Relaxed structures: I41/a SrWO4(001) on F-43m SiGe(110)

3 cells of SrWO4(001) on 4 of SiGe(110), with [110] along [1-10]; the film is strained by +2.3% and −3.5% in the plane and +0.9% along its normal. The learned potential PET-MAD placed the film on the substrate, for up to three pairs of terminations. DFT then relaxed up to 6 Å on each side of the interface, with the rest of the substrate held and the rest of the film rigid, and the same atoms of each slab alone.

The interface (48 Ge, 8 H, 84 O, 48 Si, 21 Sr and 21 W atoms), relaxed in r2SCAN+rVV10:
230
Lattice="-7.8213 0 0 -3.9106 -11.061 0 0 0 57.6" pbc="T T F"
H -7.808 -10.541 6.688
H -3.897 -10.541 6.688
H -9.77 -7.421 6.658
H -5.859 -7.421 6.658
H -7.808 -5.011 6.688
H -3.897 -5.011 6.688
H -5.859 -1.89 6.658
H -1.949 -1.89 6.658
Si -7.814 -9.662 7.895
Si -3.903 -9.662 7.895
Ge -9.769 -8.313 7.91
Ge -5.858 -8.313 7.91
Si -7.814 -4.132 7.895
Si -3.903 -4.132 7.895
Ge -5.858 -2.783 7.91
Ge -1.948 -2.783 7.91
Ge -11.725 -11.059 9.83
Ge -7.814 -11.059 9.83
Si -9.771 -6.908 9.83
Si -5.86 -6.908 9.83
Ge -7.814 -5.528 9.83
Ge -3.903 -5.528 9.83
Si -5.86 -1.377 9.83
Si -1.95 -1.377 9.83
Si -7.819 -9.677 11.783
Si -3.908 -9.677 11.783
Ge -9.773 -8.294 11.785
Ge -5.862 -8.294 11.785
Si -7.819 -4.147 11.783
Si -3.908 -4.147 11.783
Ge -5.862 -2.764 11.785
Ge -1.952 -2.764 11.785
Si -9.777 -6.913 13.739
Si -5.866 -6.913 13.739
Ge -7.821 -5.53 13.739
Ge -3.911 -5.53 13.739
Si -5.866 -1.383 13.739
Si -1.955 -1.383 13.739
Ge -3.911 0 13.739
Ge 0 0 13.739
Si -7.821 -9.678 15.694
Si -3.911 -9.678 15.694
Ge -9.777 -8.296 15.694
Ge -5.866 -8.296 15.694
Si -7.821 -4.148 15.694
Si -3.911 -4.148 15.694
Ge -5.866 -2.765 15.694
Ge -1.955 -2.765 15.694
Si -9.777 -6.913 17.649
Si -5.866 -6.913 17.649
Ge -7.821 -5.53 17.649
Ge -3.911 -5.53 17.649
Si -5.866 -1.383 17.649
Si -1.955 -1.383 17.649
Ge -3.911 0 17.649
Ge 0 0 17.649
Si -7.821 -9.678 19.605
Si -3.911 -9.678 19.605
Ge -9.777 -8.296 19.605
Ge -5.866 -8.296 19.605
Si -7.821 -4.148 19.605
Si -3.911 -4.148 19.605
Ge -5.866 -2.765 19.605
Ge -1.955 -2.765 19.605
Si -9.777 -6.913 21.56
Si -5.866 -6.913 21.56
Ge -7.821 -5.53 21.56
Ge -3.911 -5.53 21.56
Si -5.866 -1.383 21.56
Si -1.955 -1.383 21.56
Ge -3.911 0 21.56
Ge 0 0 21.56
Si -7.821 -9.678 23.515
Si -3.911 -9.678 23.515
Ge -9.777 -8.296 23.515
Ge -5.866 -8.296 23.515
Si -7.821 -4.148 23.515
Si -3.911 -4.148 23.515
Ge -5.866 -2.765 23.515
Ge -1.955 -2.765 23.515
Ge -7.826 -5.614 25.413
Ge -3.92 -5.622 25.435
Si -5.872 -1.303 25.432
Si -1.951 -1.301 25.423
Ge -7.823 -10.982 25.545
Ge -3.91 -10.979 25.482
Si -9.77 -6.998 25.544
Si -5.887 -6.994 25.525
Si -3.932 -4.061 27.206
Ge -1.944 -2.8 27.245
Si -7.826 -4.155 27.257
Ge -5.91 -2.768 27.289
Si -3.927 -9.674 27.504
Ge -9.76 -8.303 27.637
Ge -5.896 -8.299 27.598
Si -7.824 -9.775 27.681
Si -5.799 -6.494 29.243
Si -1.923 -1.555 29.228
Si -5.967 -1.426 29.23
Si -9.795 -6.492 29.3
Ge -3.879 -5.061 29.317
Ge -7.803 -5.111 29.419
Ge -0.074 -0.046 29.367
Ge -3.911 -0.235 29.626
O -1.719 -2.662 30.59
O -6.2 -2.457 30.689
O -5.536 -6.983 30.939
O -10.034 -6.891 30.985
W -7.84 -2.91 31.446
O -9.619 -9.783 31.528
O -6.64 -9.195 31.45
W -3.939 -6.509 31.737
Sr -3.946 -2.755 31.947
W -8.001 -10.072 32.192
Sr -4.184 -10.143 32.174
Sr -7.801 -6.798 32.172
O -7.589 -4.243 32.565
O -8.19 -1.574 32.567
O -4.261 -5.107 32.76
O -3.742 -7.816 32.907
O -3.668 -0.587 33.003
O -8.133 -8.853 33.588
O -2.44 -3.295 33.946
O -9.5 -6.101 33.955
O -5.616 -2.459 33.965
O -10.383 -10.711 34.068
O -6.311 -6.9 34.083
O -5.597 -9.829 34.183
Sr -6.007 -4.681 35.001
W -2.101 -4.708 34.975
W -6.021 -1.072 35.02
Sr -2.13 -1.041 35.007
Sr -10.024 -8.386 35.052
W -6.117 -8.381 35.088
O -3.585 -5.099 35.902
O -8.467 -4.325 35.936
O -7.499 -1.48 35.942
O -4.642 -8.02 36.031
O -4.572 -0.671 35.992
O -7.5 -8.683 36.174
O -5.532 -10.592 37.012
O -10.481 -9.893 37.015
O -9.442 -6.905 37.012
O -6.57 -6.206 37.015
O -5.532 -3.218 37.012
O -2.659 -2.519 37.015
Sr -8.007 -10.246 37.999
W -4.096 -10.245 38.011
W -8.007 -6.558 38.011
Sr -4.096 -6.559 37.999
Sr -8.007 -2.872 37.999
W -4.096 -2.871 38.011
O -4.469 -8.823 39.025
O -7.641 -7.98 39.026
O -8.38 -5.136 39.025
O -3.73 -4.293 39.026
O -4.469 -1.449 39.025
O -7.641 -0.606 39.026
O -6.424 -10.668 39.975
O -9.594 -9.824 39.973
O -2.513 -6.981 39.975
O -5.684 -6.137 39.973
O -6.424 -3.294 39.975
O -1.773 -2.45 39.973
W -9.962 -8.402 40.988
Sr -6.051 -8.402 41.001
W -6.052 -4.715 40.988
Sr -2.14 -4.715 41.001
Sr -6.051 -1.028 41.001
W -2.141 -1.028 40.988
O -3.576 -8.75 41.989
O -8.525 -8.05 41.982
O -7.487 -5.063 41.989
O -4.614 -4.363 41.982
O -3.576 -1.376 41.989
O -0.704 -0.676 41.982
O -9.442 -10.592 42.988
O -6.57 -9.893 42.991
O -5.532 -6.905 42.988
O -2.659 -6.206 42.991
O -1.621 -3.218 42.988
O -6.57 -2.519 42.991
W -8.007 -10.245 43.986
Sr -4.096 -10.246 43.975
Sr -8.007 -6.559 43.975
W -4.096 -6.558 43.986
W -8.007 -2.871 43.986
Sr -4.096 -2.872 43.975
O -8.38 -8.823 45
O -3.73 -7.98 45.001
O -4.469 -5.136 45
O -7.641 -4.293 45.001
O -0.558 -1.449 45
O -3.73 -0.606 45.001
O -10.304 -10.688 45.976
O -5.716 -9.803 45.974
O -6.394 -7.001 45.976
O -9.627 -6.116 45.974
O -2.483 -3.314 45.976
O -5.716 -2.429 45.974
Sr -9.964 -8.402 46.983
W -6.054 -8.402 47.013
Sr -6.053 -4.715 46.983
W -2.143 -4.715 47.013
W -6.054 -1.028 47.013
Sr -2.143 -1.028 46.983
O -7.555 -8.71 47.944
O -4.554 -8.076 47.938
O -3.645 -5.022 47.944
O -8.464 -4.389 47.938
O -7.555 -1.335 47.944
O -4.554 -0.702 47.938
O -5.648 -10.514 48.952
O -10.37 -9.953 48.972
O -9.559 -6.827 48.952
O -6.459 -6.266 48.972
O -5.648 -3.14 48.952
O -2.548 -2.579 48.972
Sr -8.01 -10.241 49.9
W -4.103 -10.239 49.858
W -8.013 -6.553 49.858
Sr -4.099 -6.554 49.9
Sr -8.01 -2.867 49.9
W -4.103 -2.865 49.858
O -4.332 -8.828 50.885
O -7.794 -7.966 50.884
O -8.243 -5.141 50.885
O -3.884 -4.279 50.884
O -4.332 -1.454 50.885
O -7.794 -0.592 50.884

The strained slab of I41/a SrWO4(001) alone (84 O, 21 Sr and 21 W atoms), relaxed in r2SCAN+rVV10:
126
Lattice="-7.8213 0 0 -3.9106 -11.061 0 0 0 33.6" pbc="T T F"
O -9.43 -10.49 6.921
O -6.573 -9.977 6.922
O -5.52 -6.803 6.921
O -2.662 -6.29 6.922
O -1.609 -3.116 6.921
O -6.573 -2.603 6.922
Sr -4.091 -10.236 7.841
Sr -8.002 -6.55 7.841
Sr -4.091 -2.862 7.841
W -8.001 -10.235 7.925
W -4.091 -6.548 7.925
W -8.001 -2.861 7.925
O -8.32 -8.738 8.878
O -3.771 -8.048 8.875
O -4.41 -5.051 8.878
O -7.682 -4.361 8.875
O -0.499 -1.364 8.878
O -3.771 -0.674 8.875
O -10.291 -10.647 9.808
O -5.711 -9.826 9.808
O -6.38 -6.96 9.808
O -9.622 -6.139 9.808
O -2.47 -3.273 9.808
O -5.711 -2.452 9.808
Sr -9.955 -8.393 10.832
W -6.045 -8.393 10.819
Sr -6.045 -4.706 10.832
W -2.134 -4.706 10.819
W -6.045 -1.019 10.819
Sr -2.134 -1.019 10.832
O -7.495 -8.746 11.799
O -4.593 -8.037 11.795
O -3.584 -5.059 11.799
O -8.503 -4.35 11.795
O -7.495 -1.372 11.799
O -4.593 -0.663 11.795
O -5.524 -10.585 12.818
O -10.473 -9.885 12.821
O -9.434 -6.898 12.818
O -6.562 -6.198 12.821
O -5.524 -3.211 12.818
O -2.651 -2.511 12.821
Sr -7.999 -10.238 13.805
W -4.088 -10.237 13.817
W -7.999 -6.55 13.817
Sr -4.088 -6.551 13.805
Sr -7.999 -2.864 13.805
W -4.088 -2.863 13.817
O -4.461 -8.816 14.831
O -7.633 -7.972 14.832
O -8.371 -5.129 14.831
O -3.722 -4.285 14.832
O -4.461 -1.442 14.831
O -7.633 -0.598 14.832
O -6.416 -10.66 15.781
O -9.586 -9.816 15.779
O -2.505 -6.973 15.781
O -5.676 -6.13 15.779
O -6.416 -3.286 15.781
O -1.765 -2.442 15.779
W -9.954 -8.395 16.794
Sr -6.043 -8.395 16.807
W -6.044 -4.708 16.794
Sr -2.132 -4.708 16.807
Sr -6.043 -1.021 16.807
W -2.133 -1.021 16.794
O -3.568 -8.742 17.795
O -8.517 -8.042 17.788
O -7.479 -5.055 17.795
O -4.607 -4.355 17.788
O -3.568 -1.368 17.795
O -0.696 -0.668 17.788
O -9.434 -10.585 18.794
O -6.562 -9.885 18.797
O -5.524 -6.898 18.794
O -2.651 -6.198 18.797
O -1.613 -3.211 18.794
O -6.562 -2.511 18.797
W -7.999 -10.237 19.792
Sr -4.088 -10.238 19.78
Sr -7.999 -6.551 19.78
W -4.088 -6.55 19.792
W -7.999 -2.863 19.792
Sr -4.088 -2.864 19.78
O -8.371 -8.816 20.806
O -3.722 -7.972 20.807
O -4.461 -5.129 20.806
O -7.633 -4.285 20.807
O -0.55 -1.442 20.806
O -3.722 -0.598 20.807
O -10.296 -10.68 21.782
O -5.708 -9.796 21.78
O -6.386 -6.993 21.782
O -9.619 -6.109 21.78
O -2.475 -3.306 21.782
O -5.708 -2.422 21.78
Sr -9.956 -8.394 22.789
W -6.046 -8.395 22.819
Sr -6.045 -4.707 22.789
W -2.135 -4.708 22.819
W -6.046 -1.021 22.819
Sr -2.135 -1.02 22.789
O -4.546 -8.068 23.744
O -8.456 -4.381 23.744
O -4.546 -0.694 23.744
O -7.547 -8.702 23.75
O -3.637 -5.015 23.75
O -7.547 -1.328 23.75
O -5.64 -10.506 24.758
O -10.362 -9.945 24.778
O -9.55 -6.819 24.758
O -6.451 -6.258 24.778
O -5.64 -3.132 24.758
O -2.54 -2.571 24.778
Sr -8.002 -10.233 25.706
W -4.095 -10.232 25.664
W -8.005 -6.545 25.664
Sr -4.092 -6.546 25.706
Sr -8.002 -2.859 25.706
W -4.095 -2.858 25.664
O -4.324 -8.821 26.691
O -7.786 -7.958 26.69
O -8.235 -5.134 26.691
O -3.876 -4.271 26.69
O -4.324 -1.447 26.691
O -7.786 -0.584 26.69
